Relaxed crystal structures

Li2InGeO3N (Pmn21), relaxed in HSE06:
{"group": "Pmn2_1", "cell": {"a": 6.431, "b": 5.717, "c": 5.039}, "sites": [["Li", "4b", 0.2469, 0.3357, 0.99], ["In", "2a", 0.5, 0.8425, 0.9907], ["Ge", "2a", 0, 0.8274, -0.009], ["O", "4b", 0.2239, 0.6661, 0.8832], ["N", "2a", 0, 0.1295, 0.9042], ["O", "2a", 0.5, 0.19, 0.8453]]}

Li2GaGeO3N (Pmn21), relaxed in HSE06:
{"group": "Pmn2_1", "cell": {"a": 6.099, "b": 5.577, "c": 5.047}, "sites": [["Li", "4b", 0.2481, 0.3368, 0.99], ["Ga", "2a", 0.5, 0.8436, 1.0024], ["Ge", "2a", 0, 0.8474, 0.9898], ["O", "4b", 0.2404, 0.6792, 0.8904], ["N", "2a", 0, 0.143, 0.8684], ["O", "2a", 0.5, 0.1541, 0.8447]]}

LiMg2GeO3N (Pmn21), relaxed in HSE06:
{"group": "Pmn2_1", "cell": {"a": 6.602, "b": 5.613, "c": 5.039}, "sites": [["Mg", "4b", 0.2433, 0.3246, 0.995], ["Li", "2a", 0.5, 0.8477, 0.9926], ["Ge", "2a", 0, 0.836, 0.9958], ["O", "4b", 0.2175, 0.6656, 0.8899], ["N", "2a", 0, 0.1346, 0.8921], ["O", "2a", 0.5, 0.2023, 0.8505]]}

LiZn2GeO3N (Pmn21), relaxed in HSE06:
{"group": "Pmn2_1", "cell": {"a": 6.533, "b": 5.548, "c": 5.098}, "sites": [["Zn", "4b", 0.2364, 0.3197, 0.995], ["Li", "2a", 0.5, 0.8394, 0.993], ["Ge", "2a", 0, 0.8335, 0.998], ["O", "4b", 0.2219, 0.6698, 0.8912], ["N", "2a", 0, 0.1358, 0.8865], ["O", "2a", 0.5, 0.1971, 0.8489]]}

Na2AlGeO3N (Pmn21), relaxed in HSE06:
{"group": "Pmn2_1", "cell": {"a": 6.101, "b": 6.218, "c": 5.381}, "sites": [["Na", "4b", 0.2529, 0.3385, 0.99], ["Al", "2a", 0.5, 0.8586, 0.0021], ["Ge", "2a", 0, 0.869, -0.0055], ["O", "4b", 0.2469, 0.7071, 0.9291], ["N", "2a", 0, 0.1094, 0.8321], ["O", "2a", 0.5, 0.1028, 0.8247]]}

Li2GeSiO2N2 (Pmn21), relaxed in HSE06:
{"group": "Pmn2_1", "cell": {"a": 5.899, "b": 5.491, "c": 5.02}, "sites": [["Li", "4b", 0.2515, 0.3375, 0.99], ["Si", "2a", 0.5, 0.8506, 0.0013], ["Ge", "2a", 0, 0.8677, 1.0059], ["O", "4b", 0.2625, 0.692, 0.9012], ["N", "2a", 0, 0.1501, 0.836], ["N", "2a", 0.5, 0.1296, 0.8604]]}

Na2ZnGeO4 (Pmn21), relaxed in HSE06:
{"group": "Pmn2_1", "cell": {"a": 6.365, "b": 6.211, "c": 5.387}, "sites": [["Na", "4b", 0.2466, 0.3354, 0.99], ["Zn", "2a", 0.5, 0.8559, -0.0017], ["Ge", "2a", 0, 0.8455, 0.0017], ["O", "4b", 0.2297, 0.6994, 0.9194], ["O", "2a", 0, 0.0996, 0.8609], ["O", "2a", 0.5, 0.1309, 0.8257]]}

Na2CdGeO4 (Pmn21), relaxed in HSE06:
{"group": "Pmn2_1", "cell": {"a": 6.696, "b": 6.249, "c": 5.56}, "sites": [["Na", "4b", 0.2454, 0.3357, 0.99], ["Cd", "2a", 0.5, 0.857, 0.9939], ["Ge", "2a", 0, 0.8331, -0.0014], ["O", "4b", 0.216, 0.6938, 0.9028], ["O", "2a", 0, 0.0968, 0.8872], ["O", "2a", 0.5, 0.1642, 0.8139]]}

Li2GaGeO3N (P21), relaxed in HSE06:
{"group": "P2_1", "cell": {"a": 5.398, "b": 5.043, "c": 6.385, "beta": 89.05}, "sites": [["Ga", "2a", 0.834, 0, 0.0012], ["Li", "2a", 0.8405, 0.0047, 0.5005], ["Ge", "2a", 0.3222, -0.0025, 0.2497], ["Li", "2a", 0.3366, -0.0027, 0.7389], ["N", "2a", 0.836, 0.3743, 0.9798], ["O", "2a", 0.811, 0.395, 0.5158], ["O", "2a", 0.3173, 0.3535, 0.2367], ["O", "2a", 0.3599, 0.399, 0.7616]]}

Li2GaGeO3N (Ama2), relaxed in HSE06:
{"group": "Ama2", "cell": {"a": 6.38, "b": 7.393, "c": 7.591}, "sites": [["Ga", "4a", 0, 0, 0.17], ["Li", "4a", 0, 0, 0.8], ["Ge", "4b", 0.25, 0.8299, 0.4928], ["Li", "4b", 0.25, 0.1875, 0.5048], ["N", "4b", 0.25, 0.9721, 0.2967], ["O", "4b", 0.25, 0.9791, 0.6688], ["O", "8c", 0.0257, 0.6867, 0.4992]]}
